Relaxed structures: amorphous As50In11Te39

A learned potential made each cell by melting and quenching, and DFT then relaxed it at 0 K.

A cell of the glass, with its volume free (As49In11Te38), relaxed in r2SCAN+rVV10:
98
Lattice="14.3442 0 0 0 14.3442 0 0 0 14.3442" pbc="T T T"
As 6.295 1.873 -0.001
As 8.487 8.677 0.032
Te 14.229 7.501 0.511
As 5.288 11.121 0.601
Te 3.643 4.73 0.786
As 0.183 2.443 1.218
As 2.489 1.546 1.357
Te 7.786 5.789 1.358
As 1.544 13.531 1.485
As 3.455 9.854 1.729
Te 10.458 9.199 1.789
As 6.998 9.687 1.795
Te 8.959 12.689 1.872
As 5.169 8.005 1.974
In 1.664 6.052 2.205
In 9.053 1.038 2.345
As 12.3 7.347 2.284
As 13.571 14.103 2.298
As 12.458 11.82 2.41
Te 5.005 12.989 2.453
In 5.676 4.449 2.692
In 11.598 4.511 2.733
As 0.062 10.28 2.659
Te 0.081 3.999 3.41
Te 6.735 2.046 3.82
As 3.843 11.091 3.884
Te 11.066 1.923 4.139
Te 9.547 5.925 4.204
As 13.378 8.549 4.159
As 4.927 8.115 4.442
Te 2.242 7.646 4.454
Te 1.31 11.585 4.572
In 9.16 12.123 4.598
Te 7.402 9.886 4.72
As 1.831 0.796 4.839
In 8.861 3.389 5.2
Te 5.61 5.696 5.283
As 11.33 9.346 5.369
As 4.017 14.09 5.444
Te 11.736 12.939 5.623
As 2.717 2.926 5.878
Te 7.405 13.614 6.241
As 4.872 1.82 6.575
As 3.037 5.914 6.638
Te 11.236 7.106 6.801
As 0.449 0.468 6.89
As 12.36 10.859 7.077
Te 12.786 3.907 7.437
Te 6.606 10.283 7.387
As 9.453 0.148 7.641
As 1.31 12.682 7.737
As 3.713 13.118 7.695
As 9.953 10.77 7.883
Te 8.299 3.896 7.957
Te 0.349 5.932 7.993
Te 7.305 7.67 8.012
Te 2.822 8.254 7.996
As 1.774 2.18 8.078
As 3.858 1.005 8.765
As 7.62 1.467 8.804
Te 4.425 4.444 8.932
Te 12.518 0.881 8.97
As 12.179 8.406 9.01
In 4.988 7.196 9.413
As 9.816 12.714 9.392
In 10.822 4.466 9.488
As 9.891 9.003 9.68
In 1.864 4.695 10.125
As 7.422 12.737 10.071
As 1.192 13.457 10.072
Te 12.983 12.749 10.315
As 2.321 11.313 10.71
Te 12.547 6.509 10.849
As 8.427 1.92 11.077
Te 11.157 2.108 11.144
Te 8.771 6.085 11.23
Te 7.092 10.443 11.344
Te 0.12 10.079 11.463
Te 0.594 2.628 11.731
As 10.926 9.662 11.834
As 4.362 13.933 11.87
As 8.336 13.968 12.035
Te 5.537 3.093 12.097
Te 4.656 7.688 12.2
Te 2.104 6.602 12.282
As 10.709 7.283 12.639
As 3.142 12.055 12.935
In 3.008 1.615 13.048
As 9.049 10.753 13.065
In 6.537 5.625 13.181
As 1.036 13.264 13.438
As 6.285 13.909 13.451
As 0.039 4.315 13.853
As 0.13 11.059 13.939
Te 8.893 2.343 14.239
Te 11.738 4.198 14.214
Te 12.364 0.083 14.322
As 12.113 11.799 14.273

A cell of the glass, with its volume free (As51In11Te40), relaxed in r2SCAN+rVV10:
102
Lattice="14.6427 0 0 0 14.6427 0 0 0 14.6427" pbc="T T T"
As 8.262 4.31 0.308
Te 0.659 6.286 0.338
As 14.279 14.314 0.377
As 1.248 8.951 0.625
Te 11.326 7.123 0.787
As 1.678 11.74 0.872
As 6.555 13.806 0.894
As 8.77 12.733 1.005
Te 11.838 11.815 1.301
As 11.81 3.686 1.399
As 0.795 1.549 1.508
As 3.925 11.811 1.817
Te 7.691 10.362 1.992
In 10.535 9.43 2.079
As 0.135 12.866 2.435
As 3.781 14.219 2.392
Te 3.876 3.648 2.457
Te 12.923 1.63 2.668
In 2.266 5.884 2.657
As 7.667 4.264 2.777
As 13.059 5.327 2.838
Te 14.448 9.205 2.899
Te 3.874 8.279 3.049
As 1.568 0.056 3.362
Te 7.555 6.815 3.366
As 9.908 3.621 3.546
As 10.897 5.836 3.942
As 8.204 13.617 4.043
As 14.127 3.602 4.326
Te 6.884 1.188 4.603
As 1.836 9.152 4.569
Te 10.293 9.401 4.902
Te 10.515 14.431 4.921
In 5.251 6.539 4.999
Te 2.351 11.773 5.013
In 4.917 13.797 4.965
Te 0.741 6.165 5.146
Te 4.529 3.796 5.193
As 11.979 11.286 5.58
Te 6.901 11.973 5.717
Te 13.904 14.182 6.117
As 12.684 3.288 6.297
Te 8.983 3.946 6.331
As 11.249 5.33 6.368
As 1.114 1.287 6.477
As 14.002 10.018 6.532
As 1.611 4.379 6.907
As 3.848 10.937 7.089
Te 3.548 0.347 7.183
In 9.778 1.296 7.155
As 3.94 7.397 7.433
Te 12.887 7.832 7.36
As 7.701 7.135 7.72
Te 10.637 11.875 7.782
Te 7.137 1.116 8.065
As 14.102 4.173 8.169
As 2.436 9.245 8.285
Te 4.998 4.057 8.535
As 3.056 12.768 8.586
As 2.859 5.587 8.71
As 6.376 9.973 8.68
In 12.887 13.498 8.743
As 8.354 5.025 8.899
Te 0.731 2.007 9.012
Te 14.365 10.978 8.957
As 5.724 7.606 9.107
In 11.481 9.465 9.181
As 8.616 8.829 9.27
Te 11.506 1.371 9.373
As 5.248 13.128 9.67
Te 10.729 5.701 9.826
Te 0.078 6.973 10.475
Te 7.976 1.971 10.629
As 3.122 9.953 10.697
As 5.419 10.914 10.815
Te 3.819 0.174 11.127
In 5.229 2.672 11.081
Te 8.535 12.295 11.26
As 7.7 8.344 11.483
In 10.321 14.489 11.539
As 7.499 5.882 11.657
Te 13.048 13.477 11.757
As 11.55 9.184 11.859
Te 4.077 8.1 12.302
As 9.895 5.623 12.368
In 1.97 6.291 12.386
Te 0.4 2.299 12.558
As 13.389 7.72 12.653
Te 2.939 3.677 12.859
As 9.714 8.032 13.061
As 0.203 9.651 13.171
Te 12.941 3.785 13.426
In 12.65 11.161 13.376
As 7.255 0.396 13.486
As 8.805 11.167 13.631
As 1.616 13.44 13.741
Te 9.752 0.65 14.213
Te 6.215 2.726 14.229
As 6.581 10.208 14.217
Te 6.86 6.385 14.258
As 5.121 12.224 14.287
Te 3.384 0.561 14.608

A cell of the glass, with its volume free (As49In11Te38), relaxed in r2SCAN+rVV10:
98
Lattice="14.4235 0 0 0 14.4235 0 0 0 14.4235" pbc="T T T"
As 14.077 6.037 0.292
As 4.696 12.888 0.334
As 0.182 9.474 0.43
As 14.117 2.36 0.591
Te 7.84 3.306 0.666
Te 9.908 12.235 0.772
Te 14.185 13.097 0.916
As 2.869 0.042 1.058
As 8.549 5.723 1.22
As 8.475 14.409 1.182
Te 10.725 8.423 1.301
As 4.275 6.268 1.485
Te 3.958 2.349 1.704
As 6 8.002 1.809
As 10.936 5.828 1.851
As 2.289 7.571 2.352
As 5.558 12.084 2.528
In 11.732 13.532 2.52
Te 10.963 1.716 3.068
In 6.523 2.445 3.15
As 3.702 9.496 3.087
As 7 14.05 3.125
As 7.427 6.591 3.283
Te 0.393 4.571 3.514
Te 1.768 11.26 3.691
Te 5.267 5.187 3.775
As 3.633 13.122 3.82
In 2.199 2.454 3.931
In 10.892 9.435 4.071
Te 0.467 0.357 4.339
Te 8.073 9.668 4.403
Te 12.608 11.604 4.352
As 1.984 6.656 4.68
As 8.86 13.532 4.719
In 13.076 2.492 4.79
Te 12.371 7.081 4.954
As 0.189 8.421 5.094
Te 7.953 2.978 5.534
Te 4.147 8.594 5.519
As 7.92 11.65 6.071
Te 4.712 12.429 6.107
As 7.643 0.52 6.358
Te 3.637 2.913 6.405
Te 8.373 6.828 6.686
In 2.308 10.541 6.897
As 10.063 10.808 6.95
Te 11.575 3.497 6.974
As 0.759 5.339 7.318
In 4.386 0.375 7.637
As 1.203 2.842 7.599
As 12.705 5.74 7.637
As 0.527 8.415 7.555
Te 0.68 12.77 7.598
Te 11.198 13.132 7.656
As 7.195 8.741 8.03
As 9.274 0.455 8.24
Te 4.086 6.393 8.328
As 7.375 5.113 8.408
Te 13.021 10.015 8.382
As 9.104 10.026 9.109
As 9.583 4.993 9.349
Te 3.912 9.846 9.327
As 11.045 8.448 9.39
Te 2.444 13.829 9.395
As 7.783 13.436 9.549
As 4.279 4.003 9.585
Te 6.162 1.129 9.729
As 6.363 7.064 9.747
As 1.125 5.689 9.751
Te 13.521 0.98 10.015
As 1.904 3.335 9.965
Te 13 5.629 10.601
As 1.671 9.198 10.648
In 11.816 13.185 10.581
Te 9.268 2.816 10.74
In 12.116 3.007 11.184
As 4.385 11.548 11.337
As 13.217 11.094 11.631
Te 9.271 13.533 11.73
Te 8.764 6.995 11.762
Te 11.301 9.292 11.879
As 1.938 11.34 11.893
Te 4.746 4.473 12.133
As 2.372 7.45 12.273
As 5.374 9.487 12.334
In 7.565 4.466 12.364
Te 2.392 0.548 12.95
As 0.011 7.822 12.985
As 14.21 0.456 13.344
Te 1.037 4.113 13.594
Te 7.141 10.806 13.709
Te 6.513 0.174 13.902
As 11.688 5.503 13.934
As 3.645 8.709 13.948
Te 11.664 2.879 14.029
As 12.853 11.12 14.127
In 7.945 8.158 14.244
As 2.234 10.698 14.24

A cell of the glass, with its volume free (As51In11Te40), relaxed in r2SCAN+rVV10:
102
Lattice="14.7022 0 0 0 14.7022 0 0 0 14.7022" pbc="T T T"
As 7.299 9.279 0.131
Te 4.716 9.558 0.176
As 8.198 11.635 0.244
As 14.124 13.18 0.177
Te 0.508 6.648 0.276
Te 6.092 4.928 0.536
Te 10.81 13.875 0.724
In 6.733 2.13 1.067
As 6.157 12.549 1.393
As 0.455 0.326 1.511
As 2.665 13.794 1.577
Te 2.835 3.168 1.666
Te 9.486 2.944 1.948
As 10.842 7.999 2.26
As 11.437 1.116 2.419
As 11.314 10.437 2.437
As 8.906 11.061 2.549
As 7.426 9.054 2.65
As 5.358 10.509 2.572
As 3.575 7.024 2.734
Te 0.797 10.187 2.694
As 13.018 7.288 3.196
Te 12.276 4.742 3.358
As 1.812 5.404 3.423
As 14.091 13.713 3.372
Te 7.533 13.458 3.457
As 1.673 12.666 3.59
Te 6.032 1.212 3.736
As 2.684 8.946 4.122
As 5.488 6.728 4.359
In 8.593 2.18 4.612
Te 2.353 0.841 4.664
As 5.094 4.334 4.699
Te 10.685 0.295 4.849
As 1 7.397 5.077
Te 11.417 10.502 5.094
As 14.442 0.587 5.239
In 14.214 11.209 5.276
As 2.749 4.236 5.365
As 13.591 3.814 5.458
As 12.297 7.986 5.522
Te 10.055 6.555 5.719
Te 7.707 9.78 5.995
Te 3.827 11.576 6.403
As 4.77 7.702 6.542
As 2.7 6.414 6.551
Te 8.323 3.788 6.879
As 13.726 5.771 6.95
In 3.431 14.34 6.941
As 11.68 3.086 6.967
As 5.708 3.864 7.048
Te 14.286 13.431 7.049
Te 0.456 9.344 7.185
Te 6.203 14.691 7.455
As 8.931 8.049 7.632
In 6.532 11.731 7.829
As 0.646 4.364 8.25
As 5.81 6.112 8.17
Te 9.421 13.067 8.228
As 2.118 11.122 8.314
Te 11.331 8.827 8.415
As 11.852 5.146 8.455
As 12.885 1.904 8.842
As 1.834 6.482 8.832
Te 2.299 0.903 9.203
As 3.897 5.265 9.585
As 3.253 9.325 9.61
In 10.927 11.232 9.74
Te 5.794 9.901 9.907
In 5.128 0.838 10.02
As 13.584 4.033 9.966
Te 10.618 2.192 10.178
Te 13.463 12.162 10.386
Te 6.429 3.187 10.734
Te 13.88 7.286 10.727
Te 8.298 13.911 10.679
Te 8.88 5.851 10.766
As 2.143 13.321 10.833
Te 8.894 10.509 11.534
As 10.676 14.65 11.526
Te 4.663 13.265 11.615
In 14.237 9.85 11.718
Te 4.202 6.735 11.78
Te 1.805 3.563 11.931
As 9.844 8.118 12.027
Te 2.35 10.336 11.951
In 1.35 6.431 12.303
In 4.613 3.858 12.796
As 7.654 7.49 12.908
As 1.598 14.642 12.889
As 13.784 14.692 12.906
As 9.67 4.581 13.014
Te 7.462 0.312 13.677
As 9.947 0.995 13.698
Te 11.962 5.611 13.877
Te 13.175 2.267 14.245
Te 13.023 9.941 14.307
As 1.802 12.56 14.29
Te 4.19 1.482 14.502
As 11.154 8.118 14.482
In 0.777 3.864 14.595
As 8.479 5.99 14.695

A cell of the glass, with its volume free (As49In11Te38), relaxed in r2SCAN+rVV10:
98
Lattice="14.3734 0 0 0 14.3734 0 0 0 14.3734" pbc="T T T"
As 13.525 10.123 0.001
Te 13.706 6.21 0.088
In 11.105 5.107 0.225
Te 7.909 10.237 0.151
As 1.579 12.501 0.215
As 11.247 12.794 0.49
Te 5.323 13.923 0.959
Te 4.163 10.033 1.569
As 11.635 10.557 1.563
As 2.723 3.944 1.722
Te 2.306 6.545 1.811
Te 8.945 1.216 1.94
As 0.505 2.849 2.143
As 7.614 6.899 2.215
As 9.755 3.799 2.358
Te 10.338 7.07 2.48
As 2.554 11.993 2.455
Te 8.298 11.429 2.652
Te 13.549 14.013 2.723
As 13.529 4.737 3.066
As 0.979 10.23 3.29
As 13.151 11.413 3.296
As 6.777 1.442 3.484
Te 4.738 6.534 3.616
As 11.726 3.183 3.819
In 10.637 13.765 3.791
As 8.74 5.523 3.923
As 3.578 3.247 4.027
In 7.504 8.987 3.952
As 6.002 13.623 4.338
As 1.368 2.256 4.397
In 1.334 13.935 4.738
Te 4.728 9.141 4.834
As 0.33 4.885 5.266
Te 11.431 10.82 5.283
As 7.947 2.468 5.384
Te 1.411 11.177 5.689
As 4.564 0.613 5.822
As 3.15 4.971 5.802
Te 14.058 7.373 5.84
As 11.103 4.36 5.933
As 11.48 6.893 6.026
Te 10.044 1.061 6.115
Te 5.871 5.293 6.081
As 7.445 12.624 6.108
Te 8.386 7.857 6.483
As 5.335 11.457 6.678
Te 13.792 0.188 6.941
As 13.251 3.681 6.905
As 6.305 1.827 7.131
In 13.042 11.866 7.364
As 9.756 9.796 7.563
As 3.923 13.327 7.562
In 5.563 7.702 7.679
Te 2.523 3.25 7.772
As 7.596 14.286 7.965
As 10.983 6.192 8.426
Te 2.638 7.504 8.504
As 5.791 10.176 8.725
As 13.321 5.334 8.793
Te 10.745 12.814 8.843
As 2.139 11.021 9.113
As 8.118 10.844 9.201
As 11.52 1.997 9.266
As 10.995 8.519 9.357
As 5.622 13.639 9.352
Te 6.371 5.43 9.54
Te 14.032 10.244 9.466
As 0.028 0.099 9.596
In 3.564 5.043 9.7
Te 8.976 2.335 9.89
As 3.422 9.275 10.355
As 0.574 2.364 10.475
Te 5.018 1.51 10.554
As 12.779 3.66 10.607
As 12.099 14.329 10.569
Te 8.723 8.769 10.801
Te 2.369 12.861 11.01
As 11.271 10.77 11.734
Te 13.353 7.167 11.851
Te 4.85 11.827 11.865
Te 8.758 14.001 11.855
Te 9.717 5.847 12.249
Te 2.662 4.364 12.251
In 6.84 5.634 12.34
Te 1.563 9.033 12.406
In 9.244 2.908 12.623
Te 0.116 1.059 12.697
In 6.246 0.586 12.925
As 12.949 12.175 13.066
As 11.774 8.809 13.224
Te 5.665 7.979 13.284
As 9.594 11.848 13.282
In 3.14 6.802 13.44
As 3.223 10.853 13.668
Te 6.791 3.337 14.005
Te 2.776 0.419 14.145
Te 11.468 2.248 14.138

A cell of the glass, with its volume free (As51In11Te40), relaxed in r2SCAN+rVV10:
102
Lattice="14.6203 0 0 0 14.6203 0 0 0 14.6203" pbc="T T T"
Te 9.078 8.381 0.038
Te 2.266 12.572 0.192
Te 2.759 4.753 0.303
Te 11.221 3.625 0.895
In 0.836 6.703 1.018
As 7.351 14.539 0.996
Te 13.585 9.711 1.071
As 10.068 12.23 1.1
As 13.761 2.781 1.359
As 8.26 10.52 1.376
As 11.971 1.045 1.638
As 4.154 1.701 1.633
Te 4.51 12.136 1.83
Te 2.404 8.877 2.039
As 6.016 4.248 2.512
As 0.598 11.326 2.532
As 13.521 13.379 2.497
As 5.496 14.575 2.694
Te 1.858 1.309 2.892
As 11.539 12.016 3.053
As 7.942 5.692 3.211
In 9.878 3.793 3.425
Te 10.905 7.299 3.436
Te 8.223 1.405 3.744
Te 4.122 5.667 3.692
Te 14.429 5.886 3.662
Te 6.096 8.838 3.685
As 8.451 10.016 3.78
In 1.864 3.918 3.9
In 12.185 9.616 4.239
Te 7.856 12.478 4.203
Te 3.132 12.292 4.371
In 1.508 8.036 4.549
Te 13.194 2.109 4.637
As 6.214 2.879 4.579
Te 10.787 13.626 4.914
As 13.528 14.093 4.854
Te 0.066 10.486 5.129
As 7.528 4.808 5.492
In 4.801 10.36 5.639
In 9.644 7.734 5.929
As 9.623 3.579 6.17
As 5.539 6.539 6.202
As 3.008 1.558 6.674
Te 10.771 10.229 6.726
Te 1.657 3.827 6.792
Te 3.272 8.154 6.76
As 5.044 13.701 7.234
Te 12.405 1.847 7.301
Te 10.829 5.544 7.413
Te 14.249 7.425 7.427
As 1.234 0.075 7.454
As 13.578 4.177 7.514
Te 7.419 7.956 7.723
As 2.807 12.805 7.841
As 7.255 1.785 7.952
Te 6.031 11.358 7.95
Te 4.712 4.801 8.101
Te 9.438 13.505 8.535
In 12.605 9.285 8.692
As 7.071 4.041 8.909
As 3.756 2.002 9.053
Te 13.771 11.899 9.074
As 9.381 1.47 9.198
As 5.62 0.402 9.261
As 0.911 6.427 9.529
In 9.019 6.264 9.656
As 1.732 0.836 9.887
As 2.131 9.843 10.006
Te 13.7 4.605 10.147
As 4.942 7.833 10.312
Te 9.043 10.046 10.299
As 2.87 13.286 10.298
Te 12.975 0.861 10.531
In 11.634 13.02 10.741
Te 11.072 8.235 10.843
As 7.935 13.212 10.782
As 1.012 11.806 11.015
As 6.787 3.984 11.371
Te 0.494 8.229 11.403
As 8.84 0.782 11.526
As 4.118 9.872 11.514
As 6.989 7.316 11.6
Te 9.37 4.287 11.706
As 3.761 6.281 11.983
As 6.561 1.604 12.079
As 9.61 11.872 12.075
Te 3.342 2.363 12.158
As 12.46 2.174 12.71
As 1.11 4.058 12.968
As 7.103 9.255 13.123
As 3.261 8.361 13.295
As 5.815 6 13.386
Te 13.147 12.991 13.552
Te 13.608 6.043 13.663
Te 6.05 13.208 13.674
As 0.044 1.963 13.848
In 3.718 0.319 13.99
As 11.384 0.303 13.963
As 11.614 10.914 14.284
Te 7.198 2.347 14.541
As 5.388 8.172 14.603
